Relaxed point defects in Li3Ga2N3 (P63mc)

Each is one defect in a periodic cell, named by the atoms that it adds and removes. Nearby atoms may have rearranged, and its site needn't be the most stable one. Unless it was free, the lattice is the bulk crystal's, which may come from another functional.

One interstitial Ga atom (Ga29Li42N42, charge +1), loosely relaxed in r2SCAN:
113
Lattice="6.5741 5.6933 0 8.2176 -2.8467 0 3.287 0 -16.482" pbc="T T T"
Ga 11.507 -0.91 -15.956
Ga 16.403 1.879 -15.957
Ga 11.537 4.722 -15.956
Ga 8.208 -0.945 -15.87
Ga 6.582 1.903 -15.871
Ga 9.865 1.886 -15.871
Ga 13.149 1.898 -15.868
Li 3.291 0.002 -14.815
Li 6.552 0.013 -14.339
Li 9.86 -0.028 -14.339
Li 13.148 0.003 -14.344
Li 11.506 2.842 -14.337
Li 14.791 2.847 -14.338
Li 8.241 2.855 -14.342
N 11.508 -1.04 -13.945
N 8.16 -0.935 -13.941
N 9.88 1.84 -13.942
N 6.615 1.938 -13.943
N 13.149 1.896 -13.932
N 16.514 1.945 -13.943
N 11.421 4.787 -13.944
Li 8.218 0.949 -13.298
Li 11.516 0.939 -13.283
Li 14.791 0.958 -13.291
Li 13.137 3.79 -13.282
Li 9.653 -1.784 -13.216
Li 5.123 1.076 -13.232
Li 9.868 3.559 -13.219
Ga 3.282 -0.004 -12.858
Li 8.128 -0.898 -11.883
Li 9.863 1.797 -11.886
Li 6.66 1.943 -11.89
Li 13.151 1.894 -11.925
Li 11.518 -0.807 -11.808
Li 8.079 4.665 -11.818
Li 11.634 4.676 -11.809
N 11.524 0.927 -10.883
N 8.212 0.952 -10.887
N 6.584 3.818 -10.878
N 13.122 3.792 -10.88
N 9.739 -1.831 -10.84
N 5.046 1.016 -10.838
N 9.863 3.659 -10.839
Ga 3.285 0.001 -10.25
Ga 6.589 0.035 -10.09
Ga 9.826 0.004 -10.094
Ga 13.2 0.018 -10.103
Ga 8.236 2.819 -10.092
Ga 11.496 2.799 -10.103
Ga 14.749 2.884 -10.101
N 3.285 0.006 -8.287
N 6.587 -0.003 -8.188
N 9.861 0.018 -8.19
N 13.151 0.015 -8.195
N 8.208 2.844 -8.189
N 11.513 2.841 -8.195
N 14.778 2.847 -8.192
Ga 9.866 -1.903 -7.599
Ga 4.919 0.945 -7.6
Ga 11.506 0.95 -7.562
Ga 8.217 0.951 -7.551
Ga 6.573 3.799 -7.564
Ga 9.864 3.809 -7.598
Ga 13.142 3.793 -7.562
Li 3.284 0.002 -6.037
Li 6.57 0.002 -6.036
Li 9.859 -0.002 -6.034
Li 4.933 2.847 -6.038
Li 11.5 2.846 -6.034
Li 8.222 2.851 -6.033
Li 14.792 2.851 -6.032
N 9.866 -1.899 -5.67
N 4.924 0.947 -5.671
N 9.86 3.803 -5.67
N 8.217 0.95 -5.638
N 11.505 0.95 -5.644
N 6.575 3.796 -5.645
N 13.146 3.797 -5.643
Li 4.926 -0.948 -5.065
Li 3.29 1.901 -5.065
Li 6.573 1.894 -5.055
Li 8.215 4.745 -5.054
Li 8.216 -0.95 -5.043
Li 9.861 1.898 -5.044
Li 13.149 1.897 -5.038
Li 9.883 -1.886 -3.755
Li 4.927 0.948 -3.754
Li 9.859 3.802 -3.751
Li 6.55 -1.886 -3.745
Li 8.216 0.946 -3.736
Li 11.507 0.948 -3.739
Li 6.578 3.775 -3.744
N 4.93 -0.949 -2.67
N 8.219 -0.94 -2.676
N 3.289 1.897 -2.67
N 6.574 1.896 -2.669
N 9.861 1.898 -2.67
N 13.139 1.893 -2.674
N 8.229 4.738 -2.678
Ga 3.291 0 -1.96
Ga 6.566 -0.002 -1.96
Ga 9.867 -0.001 -1.959
Ga 4.932 2.836 -1.959
Ga 8.22 2.834 -1.959
Ga 11.495 2.844 -1.958
Ga 14.792 2.841 -2.022
N 14.791 2.842 -0.113
N 3.288 0.001 -0.02
N 6.567 -0.005 -0.021
N 9.866 0.004 -0.018
N 4.933 2.838 -0.019
N 8.221 2.836 -0.018
N 11.496 2.845 -0.016

One interstitial Ga atom (Ga29Li42N42, charge +2, atomic moments summing to 0.8 μB), loosely relaxed in r2SCAN:
113
Lattice="6.5741 5.6933 0 8.2176 -2.8467 0 3.287 0 -16.482" pbc="T T T"
N 13.144 -0.001 -16.48
N 11.507 2.843 -16.479
N 14.792 2.839 -16.478
Ga 11.504 -0.917 -15.964
Ga 16.411 1.88 -15.963
Ga 11.532 4.727 -15.963
Ga 8.205 -0.946 -15.865
Ga 6.583 1.905 -15.866
Ga 9.864 1.883 -15.866
Ga 13.149 1.898 -15.866
Li 3.29 0.003 -14.813
Li 6.548 0.016 -14.331
Li 9.859 -0.032 -14.331
Li 13.144 0 -14.344
Li 11.507 2.846 -14.338
Li 14.793 2.843 -14.339
Li 8.244 2.856 -14.334
N 11.505 -1.059 -13.893
N 8.155 -0.937 -13.935
N 9.883 1.836 -13.936
N 6.616 1.943 -13.936
N 13.148 1.896 -13.929
N 8.314 4.799 -13.892
N 11.406 4.797 -13.893
Li 8.217 0.948 -13.311
Li 11.518 0.957 -13.286
Li 14.775 0.952 -13.291
Li 13.15 3.78 -13.287
Li 9.64 -1.788 -13.219
Li 5.133 1.089 -13.221
Li 9.874 3.547 -13.22
Ga 3.285 -0.004 -12.872
Li 8.128 -0.892 -11.899
Li 9.856 1.79 -11.901
Li 6.671 1.944 -11.902
Li 13.149 1.895 -11.93
Li 11.5 -0.764 -11.833
Li 8.053 4.638 -11.838
Li 11.675 4.66 -11.833
N 9.811 -1.871 -10.895
N 11.51 0.948 -10.892
N 4.977 0.977 -10.894
N 8.215 0.951 -10.894
N 9.861 3.741 -10.898
N 6.572 3.799 -10.891
N 13.145 3.791 -10.891
Ga 3.286 0.004 -10.167
Ga 6.588 0.023 -10.102
Ga 9.838 0.008 -10.103
Ga 13.178 0.022 -10.113
Ga 8.229 2.829 -10.103
Ga 11.506 2.818 -10.115
Ga 14.761 2.865 -10.113
N 3.287 0.005 -8.253
N 6.577 0.006 -8.209
N 9.858 0.006 -8.21
N 8.221 2.848 -8.21
N 11.507 2.847 -8.216
N 4.933 2.854 -8.215
N 14.787 2.851 -8.213
Ga 9.861 -1.9 -7.584
Ga 11.503 0.948 -7.575
Ga 4.925 0.951 -7.584
Ga 8.217 0.951 -7.563
Ga 6.576 3.798 -7.576
Ga 9.865 3.801 -7.584
Ga 13.144 3.797 -7.575
Li 3.284 0.002 -6.036
Li 6.572 0 -6.033
Li 9.86 0 -6.031
Li 4.932 2.849 -6.035
Li 11.503 2.846 -6.032
Li 14.791 2.849 -6.029
Li 8.22 2.851 -6.031
N 9.863 -1.897 -5.666
N 4.927 0.95 -5.667
N 11.504 0.95 -5.659
N 8.217 0.95 -5.652
N 6.574 3.796 -5.66
N 9.861 3.799 -5.666
N 13.146 3.797 -5.659
Li 4.924 -0.947 -5.063
Li 3.29 1.9 -5.064
Li 6.573 1.893 -5.06
Li 9.861 1.898 -5.051
Li 8.217 4.746 -5.052
Li 8.216 -0.95 -5.048
Li 13.148 1.897 -5.048
Li 6.55 -1.886 -3.748
Li 9.882 -1.884 -3.75
Li 4.929 0.949 -3.746
Li 8.216 0.948 -3.737
Li 11.506 0.95 -3.741
Li 6.576 3.772 -3.748
Li 9.86 3.798 -3.743
N 4.929 -0.949 -2.653
N 8.219 -0.941 -2.666
N 3.29 1.898 -2.653
N 6.574 1.896 -2.652
N 9.861 1.897 -2.653
N 13.139 1.894 -2.666
N 8.227 4.738 -2.668
Ga 3.287 -0.001 -1.95
Ga 6.568 -0.004 -1.952
Ga 4.931 2.839 -1.95
Ga 14.792 2.841 -2.023
Ga 9.866 -0.001 -1.949
Ga 8.218 2.836 -1.948
Ga 11.497 2.843 -1.948
N 14.791 2.842 -0.101
N 3.281 0 -0.001
N 6.57 -0.01 -0.002
N 4.934 2.844 0

N in place of one Li atom (Ga28Li41N43, charge +2), loosely relaxed in r2SCAN:
112
Lattice="6.5741 5.6933 0 8.2176 -2.8467 0 3.287 0 -16.482" pbc="T T T"
N 6.549 0.006 -16.461
N 9.866 -0.033 -16.463
N 13.119 -0.015 -16.459
N 14.812 2.82 -16.461
N 8.237 2.865 -16.465
N 11.503 2.877 -16.464
Ga 11.497 -1.067 -15.987
Ga 16.538 1.95 -15.99
Ga 11.41 4.81 -15.99
Ga 8.188 -0.952 -15.86
Ga 6.588 1.925 -15.86
Ga 9.879 1.87 -15.86
Ga 13.143 1.898 -15.86
Li 13.103 -0.05 -14.365
Li 14.854 2.836 -14.366
Li 11.483 2.908 -14.362
Li 9.885 -0.086 -14.331
Li 6.488 0.018 -14.331
Li 8.275 2.906 -14.337
N 11.49 -1.361 -13.997
N 8.59 4.942 -14.002
N 11.146 4.96 -14.003
N 8.159 -0.961 -13.911
N 9.904 1.852 -13.91
N 13.149 1.899 -13.903
N 6.591 1.952 -13.912
N 3.284 -0.007 -13.637
Li 8.217 0.948 -13.359
Li 9.75 -1.862 -13.132
Li 14.685 0.9 -13.145
Li 5.015 1.028 -13.135
Li 11.519 1.066 -13.144
Li 9.884 3.678 -13.128
Li 13.242 3.727 -13.138
Li 11.491 -1.044 -11.911
Li 8.174 -0.853 -11.912
Li 9.801 1.806 -11.912
Li 6.679 1.887 -11.913
Li 13.15 1.894 -11.879
Li 8.308 4.782 -11.911
Li 11.423 4.805 -11.911
N 11.506 0.93 -10.965
N 6.592 3.806 -10.965
N 13.13 3.806 -10.964
N 9.851 -1.892 -10.946
N 8.218 0.949 -10.916
N 4.939 0.955 -10.944
N 9.86 3.786 -10.945
Ga 13.159 -0.001 -10.168
Ga 11.497 2.846 -10.169
Ga 14.792 2.86 -10.167
Ga 3.287 0.005 -10.139
Ga 6.568 0.007 -10.149
Ga 9.864 -0.003 -10.149
Ga 8.224 2.855 -10.149
N 13.151 0.005 -8.262
N 11.507 2.85 -8.263
N 14.791 2.853 -8.261
N 3.288 0.005 -8.245
N 6.57 0.002 -8.249
N 9.864 0.002 -8.249
N 8.22 2.856 -8.25
Ga 9.853 -1.897 -7.6
Ga 4.932 0.955 -7.603
Ga 8.216 0.952 -7.607
Ga 11.505 0.951 -7.607
Ga 6.574 3.801 -7.607
Ga 9.866 3.791 -7.6
Ga 13.148 3.792 -7.605
Li 3.279 0 -6.063
Li 6.578 -0.005 -6.068
Li 9.856 0.003 -6.062
Li 11.507 2.842 -6.052
Li 4.934 2.857 -6.06
Li 8.22 2.854 -6.06
Li 14.79 2.849 -6.042
N 9.861 -1.895 -5.684
N 11.504 0.949 -5.688
N 4.93 0.952 -5.686
N 8.216 0.952 -5.687
N 6.574 3.795 -5.687
N 9.864 3.796 -5.684
N 13.144 3.796 -5.686
Li 4.92 -0.942 -5.104
Li 8.216 -0.947 -5.056
Li 3.296 1.904 -5.105
Li 6.575 1.885 -5.106
Li 9.859 1.897 -5.08
Li 13.148 1.897 -5.053
Li 8.218 4.745 -5.053
Li 6.514 -1.865 -3.765
Li 9.915 -1.861 -3.764
Li 6.575 3.729 -3.766
Li 8.214 0.949 -3.749
Li 11.505 0.946 -3.748
Li 4.93 0.952 -3.747
Li 9.863 3.798 -3.746
N 8.216 -0.926 -2.696
N 13.13 1.885 -2.695
N 8.235 4.732 -2.697
N 4.928 -0.949 -2.635
N 3.286 1.899 -2.635
N 6.575 1.896 -2.634
N 9.863 1.896 -2.634
Ga 14.79 2.844 -2.091
Ga 3.281 -0.003 -1.942
Ga 6.571 -0.007 -1.941
Ga 9.854 -0.002 -1.939
Ga 4.929 2.841 -1.944
Ga 8.223 2.841 -1.942
Ga 11.502 2.837 -1.942
N 14.791 2.842 -0.184

N in place of one Li atom (Ga28Li41N43, charge -2), loosely relaxed in r2SCAN:
112
Lattice="6.5741 5.6933 0 8.2176 -2.8467 0 3.287 0 -16.482" pbc="T T T"
N 9.852 0.012 -16.453
N 14.807 2.833 -16.476
N 3.291 0.001 -16.398
N 6.597 -0.02 -16.409
N 13.147 0.018 -16.406
N 11.523 2.837 -16.421
N 8.247 2.856 -16.446
Ga 8.244 -0.965 -15.826
Ga 11.5 -0.931 -15.827
Ga 6.599 1.907 -15.845
Ga 9.87 1.903 -15.823
Ga 13.173 1.915 -15.813
Ga 16.438 1.892 -15.819
Ga 11.52 4.742 -15.82
Li 3.303 0.012 -14.292
Li 6.602 0.008 -14.298
Li 9.873 0.01 -14.264
Li 13.166 0.006 -14.297
Li 8.238 2.852 -14.275
Li 11.52 2.851 -14.281
Li 14.817 2.85 -14.249
N 8.243 -0.951 -13.896
N 11.518 -0.934 -13.896
N 6.597 1.905 -13.91
N 9.879 1.906 -13.895
N 13.172 1.911 -13.891
N 16.45 1.903 -13.891
N 11.526 4.753 -13.895
Li 9.892 -1.89 -13.258
Li 14.807 0.95 -13.27
Li 4.96 0.96 -13.281
Li 8.237 0.959 -13.265
Li 11.528 0.965 -13.268
Li 9.884 3.817 -13.269
Li 13.17 3.808 -13.281
Li 8.241 -0.946 -11.977
Li 11.555 -0.922 -11.981
Li 6.612 1.91 -11.982
Li 13.163 1.918 -11.978
Li 9.885 1.951 -11.984
Li 8.23 4.738 -11.972
Li 11.567 4.754 -11.986
N 9.889 -1.879 -10.96
N 4.988 0.971 -10.988
N 8.25 0.987 -10.986
N 11.557 0.989 -10.982
N 6.612 3.808 -10.97
N 9.89 3.804 -10.981
N 13.18 3.822 -10.971
Ga 3.355 0.012 -10.247
Ga 6.634 0.029 -10.195
Ga 13.193 0.024 -10.202
Ga 9.905 0.064 -10.248
Ga 14.801 2.849 -10.208
Ga 8.249 2.875 -10.168
Ga 11.538 2.891 -10.184
N 3.376 0.021 -8.366
N 9.921 0.081 -8.365
N 6.678 0.026 -8.294
N 14.8 2.843 -8.312
N 4.975 2.869 -8.305
N 8.256 2.883 -8.255
N 11.539 2.923 -8.285
Ga 9.916 -1.861 -7.874
Ga 5.017 0.957 -7.645
Ga 8.318 0.972 -7.576
Ga 11.557 1.01 -7.647
Ga 6.589 3.771 -7.572
Ga 13.189 3.844 -7.607
Ga 9.874 3.876 -7.584
N 9.68 -2.005 -6.066
Li 14.677 2.772 -6.116
Li 11.535 2.932 -6.074
Li 10.045 -0.114 -6.033
Li 6.7 0.002 -6.02
Li 3.281 0.219 -6.03
Li 4.828 2.788 -5.979
Li 8.228 2.879 -5.937
N 5.062 0.916 -5.788
N 11.535 1.071 -5.789
N 6.601 -1.876 -5.666
N 8.323 0.951 -5.666
N 9.872 3.883 -5.677
N 6.548 3.774 -5.639
Li 9.95 1.93 -5.063
Li 8.242 4.945 -5.058
Li 8.42 -1.021 -5.042
Li 4.976 -0.881 -5.042
N 10.368 -1.607 -4.85
Li 6.521 1.849 -4.937
Li 13.062 1.866 -4.928
Li 11.135 0.109 -4.17
Li 4.011 1.086 -4.187
Li 6.635 -1.856 -3.721
Li 8.284 0.923 -3.724
Li 6.624 3.828 -3.704
Li 9.83 3.868 -3.73
Li 9.829 -1.925 -3.224
N 4.922 -0.983 -2.635
N 6.605 1.92 -2.615
N 9.837 1.895 -2.621
N 13.19 1.902 -2.621
N 8.188 -0.944 -2.514
N 8.213 4.728 -2.503
N 3.29 1.894 -2.413
Ga 11.512 2.778 -1.972
Ga 3.344 -0.036 -1.851
Ga 6.525 0.03 -1.937
Ga 4.935 2.837 -1.933
Ga 8.214 2.838 -1.876
Ga 9.86 0.047 -1.846
Ga 14.743 2.822 -1.831

N in place of one Li atom (Ga28Li41N43, charge -4), loosely relaxed in r2SCAN:
112
Lattice="6.5741 5.6933 0 8.2176 -2.8467 0 3.287 0 -16.482" pbc="T T T"
N 3.294 0.001 -16.46
N 9.854 -0.007 -16.459
N 14.794 2.836 -16.458
N 6.574 -0.014 -16.426
N 13.136 0.002 -16.427
N 8.225 2.848 -16.431
N 11.504 2.841 -16.434
Ga 8.223 -0.958 -15.82
Ga 11.496 -0.951 -15.817
Ga 6.573 1.9 -15.825
Ga 9.863 1.886 -15.819
Ga 13.153 1.902 -15.816
Ga 16.445 1.904 -15.824
Ga 11.499 4.741 -15.814
Li 3.29 0.002 -14.254
Li 6.573 0.002 -14.28
Li 9.858 -0.004 -14.253
Li 13.144 -0.001 -14.27
Li 8.219 2.847 -14.277
Li 11.5 2.839 -14.27
Li 14.801 2.841 -14.266
N 8.214 -0.955 -13.904
N 11.501 -0.95 -13.903
N 6.572 1.9 -13.914
N 9.86 1.889 -13.909
N 13.152 1.903 -13.901
N 16.442 1.899 -13.913
N 11.505 4.739 -13.901
Li 13.148 3.796 -13.261
Li 9.855 -1.898 -13.221
Li 4.936 0.944 -13.225
Li 8.208 0.95 -13.236
Li 11.51 0.954 -13.222
Li 14.796 0.95 -13.238
Li 9.864 3.788 -13.234
Li 11.505 -0.95 -11.954
Li 6.588 1.895 -11.969
Li 9.855 1.909 -11.966
Li 8.211 4.731 -11.968
Li 8.18 -0.958 -11.945
Li 13.165 1.934 -11.946
Li 11.531 4.714 -11.946
N 9.857 -1.899 -11.05
N 4.935 0.948 -11.054
N 8.168 0.97 -11.058
N 14.836 0.979 -11.058
N 9.868 3.744 -11.056
N 11.505 0.954 -11.05
N 13.15 3.795 -10.963
Ga 3.297 -0.029 -10.263
Ga 9.83 0.016 -10.261
Ga 13.176 0.023 -10.263
Ga 6.556 0.032 -10.166
Ga 11.495 2.819 -10.165
Ga 8.217 2.851 -10.188
Ga 14.827 2.855 -10.164
N 3.298 -0.172 -8.444
N 9.71 0.095 -8.442
N 5.081 2.933 -8.444
N 6.536 0.023 -8.274
N 11.512 2.805 -8.273
N 8.216 2.853 -8.284
N 14.831 2.876 -8.272
Ga 13.149 3.798 -7.679
Ga 8.238 0.941 -7.635
Ga 6.549 3.78 -7.635
Ga 9.861 3.823 -7.635
Ga 9.968 -1.827 -7.523
Ga 11.505 0.821 -7.529
Ga 4.813 1.007 -7.524
N 11.502 -0.948 -6.928
Li 6.635 -0.017 -6.13
Li 14.744 2.809 -6.132
Li 8.215 2.85 -6.134
Li 11.491 2.911 -6.13
N 13.146 3.798 -5.772
Li 10.228 -0.204 -5.717
Li 3.278 0.425 -5.716
N 8.294 0.945 -5.716
Li 4.563 2.628 -5.719
N 6.528 3.73 -5.715
N 9.826 3.868 -5.715
N 9.622 -2.033 -5.483
N 5.165 0.812 -5.488
N 11.5 1.225 -5.488
Li 4.942 -0.971 -5.174
Li 8.189 -0.95 -5.168
Li 9.85 1.95 -5.154
Li 13.159 1.917 -5.179
Li 6.62 1.875 -5.141
Li 8.175 4.714 -5.15
Li 6.571 -1.904 -3.835
Li 8.238 0.922 -3.79
Li 6.541 3.797 -3.79
Li 9.877 3.825 -3.79
Li 9.949 -1.846 -3.724
Li 11.498 0.866 -3.723
Li 4.848 0.993 -3.725
N 4.92 -0.966 -2.58
N 8.207 -0.929 -2.582
N 6.581 1.916 -2.575
N 9.846 1.892 -2.572
N 13.172 1.896 -2.579
N 8.235 4.728 -2.573
N 3.286 1.896 -2.482
Ga 3.287 -0.021 -1.878
Ga 6.56 0 -1.93
Ga 9.844 0.002 -1.88
Ga 4.942 2.848 -1.883
Ga 8.219 2.841 -1.896
Ga 11.507 2.829 -1.929
Ga 14.805 2.852 -1.93

N in place of one Li atom (Ga28Li41N43, charge -1, atomic moments summing to 0.8 μB), loosely relaxed in r2SCAN:
112
Lattice="6.5741 5.6933 0 8.2176 -2.8467 0 3.287 0 -16.482" pbc="T T T"
N 9.866 0.009 -16.475
N 8.249 2.858 -16.454
N 3.301 0.007 -16.423
N 6.604 -0.017 -16.413
N 13.152 0.021 -16.413
N 11.526 2.851 -16.435
Ga 8.253 -0.963 -15.828
Ga 11.507 -0.93 -15.827
Ga 6.602 1.909 -15.84
Ga 9.877 1.904 -15.83
Ga 13.175 1.921 -15.817
Ga 16.446 1.897 -15.825
Ga 11.524 4.75 -15.818
Li 3.305 0.014 -14.293
Li 6.605 0.008 -14.299
Li 9.876 0.013 -14.267
Li 13.168 0.009 -14.299
Li 8.24 2.854 -14.281
Li 11.521 2.854 -14.281
Li 14.818 2.851 -14.256
N 8.246 -0.949 -13.899
N 11.519 -0.935 -13.898
N 6.597 1.907 -13.908
N 9.881 1.907 -13.902
N 13.172 1.913 -13.895
N 16.453 1.906 -13.896
N 11.526 4.755 -13.896
Li 9.89 -1.89 -13.272
Li 4.958 0.961 -13.289
Li 8.238 0.96 -13.275
Li 11.526 0.964 -13.279
Li 14.808 0.952 -13.276
Li 9.883 3.817 -13.281
Li 13.17 3.81 -13.285
Li 8.24 -0.945 -11.977
Li 11.545 -0.929 -11.981
Li 6.606 1.909 -11.982
Li 9.88 1.945 -11.986
Li 13.153 1.913 -11.984
Li 8.233 4.742 -11.974
Li 11.553 4.759 -11.984
N 4.971 0.965 -10.956
N 8.244 0.982 -10.961
N 11.542 0.984 -10.959
N 6.602 3.806 -10.954
N 9.883 3.809 -10.951
N 13.171 3.818 -10.954
N 9.88 -1.88 -10.918
Ga 3.341 0.009 -10.221
Ga 6.623 0.025 -10.19
Ga 13.182 0.022 -10.201
Ga 9.895 0.064 -10.23
Ga 14.782 2.842 -10.21
Ga 8.242 2.872 -10.17
Ga 11.529 2.886 -10.183
N 3.329 0.028 -8.316
N 6.65 0.028 -8.282
N 9.905 0.055 -8.328
N 14.79 2.842 -8.295
N 4.964 2.866 -8.297
N 11.53 2.914 -8.277
N 8.243 2.875 -8.25
Ga 9.869 -1.868 -7.899
Ga 4.995 0.968 -7.639
Ga 8.289 0.975 -7.583
Ga 11.556 1.005 -7.644
Ga 6.579 3.757 -7.574
Ga 9.867 3.843 -7.587
Ga 13.169 3.844 -7.61
Li 10.003 -0.058 -6.055
Li 3.316 0.122 -6.066
Li 14.685 2.766 -6.13
Li 11.542 2.924 -6.064
N 9.725 -2.005 -6.03
Li 6.671 0.012 -6.035
Li 4.83 2.794 -5.973
Li 8.223 2.861 -5.945
N 5.029 0.917 -5.773
N 11.529 1.063 -5.78
N 6.618 -1.872 -5.67
N 8.307 0.944 -5.666
N 9.874 3.867 -5.671
N 6.556 3.779 -5.642
Li 9.942 1.938 -5.051
Li 8.355 -0.97 -5.024
Li 4.989 -0.897 -5.02
Li 8.255 4.874 -5.035
N 10.407 -1.583 -4.92
Li 6.514 1.849 -4.927
Li 13.072 1.867 -4.92
Li 11.167 0.183 -4.131
Li 4.084 1.059 -4.13
Li 6.628 -1.87 -3.712
Li 8.274 0.96 -3.713
Li 6.614 3.816 -3.699
Li 9.861 3.839 -3.712
Li 9.891 -1.898 -3.248
N 4.932 -0.977 -2.653
N 8.218 -0.938 -2.587
N 6.614 1.931 -2.632
N 9.851 1.897 -2.641
N 13.201 1.906 -2.636
N 8.235 4.742 -2.563
N 3.295 1.897 -2.438
Ga 6.537 0.038 -1.952
Ga 11.525 2.779 -1.967
Ga 4.943 2.84 -1.929
Ga 8.226 2.848 -1.881
Ga 14.768 2.83 -1.854
Ga 3.36 -0.036 -1.84
Ga 9.869 0.057 -1.84
N 11.526 2.836 -0.002

N in place of one Li atom (Ga28Li41N43, charge -3, atomic moments summing to 0.8 μB), loosely relaxed in r2SCAN:
112
Lattice="6.5741 5.6933 0 8.2176 -2.8467 0 3.287 0 -16.482" pbc="T T T"
N 3.295 0.001 -16.465
N 9.853 -0.003 -16.464
N 14.793 2.835 -16.464
N 6.574 -0.013 -16.438
N 13.136 0.002 -16.437
N 8.224 2.847 -16.442
N 11.504 2.842 -16.45
Ga 8.223 -0.958 -15.83
Ga 11.496 -0.95 -15.827
Ga 6.573 1.9 -15.833
Ga 9.863 1.891 -15.826
Ga 13.15 1.902 -15.825
Ga 16.445 1.903 -15.833
Ga 11.5 4.741 -15.825
Li 3.289 0.002 -14.263
Li 6.573 0.003 -14.288
Li 9.859 -0.003 -14.262
Li 13.145 -0.001 -14.278
Li 8.219 2.847 -14.285
Li 11.501 2.841 -14.277
Li 14.8 2.842 -14.273
N 8.215 -0.954 -13.91
N 11.501 -0.949 -13.909
N 6.573 1.899 -13.918
N 9.86 1.892 -13.913
N 13.152 1.903 -13.907
N 16.441 1.899 -13.918
N 11.505 4.74 -13.907
Li 8.212 0.95 -13.253
Li 14.795 0.949 -13.253
Li 13.148 3.798 -13.276
Li 9.856 -1.899 -13.239
Li 4.936 0.946 -13.243
Li 11.509 0.955 -13.239
Li 9.863 3.792 -13.25
Li 8.185 -0.96 -11.955
Li 11.505 -0.949 -11.966
Li 6.592 1.892 -11.974
Li 9.856 1.913 -11.97
Li 13.163 1.933 -11.956
Li 8.207 4.732 -11.972
Li 11.529 4.722 -11.954
N 9.856 -1.899 -11.031
N 4.936 0.947 -11.033
N 8.18 0.969 -11.029
N 11.506 0.956 -11.032
N 6.615 3.821 -11.033
N 9.868 3.759 -11.024
N 13.15 3.798 -10.947
Ga 13.176 0.022 -10.251
Ga 3.293 -0.019 -10.242
Ga 6.562 0.029 -10.161
Ga 9.837 0.016 -10.247
Ga 11.497 2.827 -10.163
Ga 8.22 2.852 -10.175
Ga 14.82 2.853 -10.16
N 3.29 -0.13 -8.408
N 9.731 0.073 -8.415
N 5.067 2.926 -8.423
N 6.553 0.019 -8.263
N 11.504 2.825 -8.266
N 8.224 2.853 -8.266
N 14.814 2.863 -8.262
Ga 13.146 3.797 -7.65
Ga 8.251 0.937 -7.618
Ga 6.548 3.772 -7.619
Ga 9.858 3.839 -7.615
Ga 9.934 -1.845 -7.517
Ga 11.506 0.849 -7.542
Ga 4.851 1.001 -7.526
N 11.507 -0.944 -6.937
Li 6.644 -0.021 -6.114
Li 8.216 2.847 -6.111
Li 14.729 2.8 -6.11
Li 11.49 2.91 -6.115
Li 10.138 -0.162 -5.774
Li 3.278 0.342 -5.764
Li 4.666 2.683 -5.776
N 8.296 0.937 -5.696
N 6.523 3.729 -5.696
N 13.138 3.795 -5.738
N 9.83 3.865 -5.695
N 9.64 -2.027 -5.527
N 5.145 0.831 -5.531
N 11.501 1.182 -5.54
Li 4.949 -0.962 -5.13
Li 8.186 -0.967 -5.116
Li 6.625 1.867 -5.097
Li 9.86 1.948 -5.117
Li 13.145 1.92 -5.119
Li 8.169 4.715 -5.111
Li 6.567 -1.897 -3.793
Li 8.243 0.924 -3.767
Li 6.545 3.792 -3.767
Li 9.869 3.824 -3.767
Li 9.974 -1.838 -3.746
Li 11.494 0.812 -3.748
Li 4.816 1.012 -3.746
N 4.918 -0.967 -2.605
N 8.21 -0.93 -2.607
N 6.578 1.91 -2.6
N 9.848 1.891 -2.6
N 13.169 1.896 -2.609
N 8.23 4.733 -2.601
N 3.287 1.896 -2.509
Ga 3.285 -0.02 -1.887
Ga 6.556 -0.002 -1.931
Ga 9.848 0 -1.885
Ga 4.941 2.85 -1.89
Ga 8.216 2.842 -1.908
Ga 11.507 2.822 -1.931
Ga 14.804 2.854 -1.931
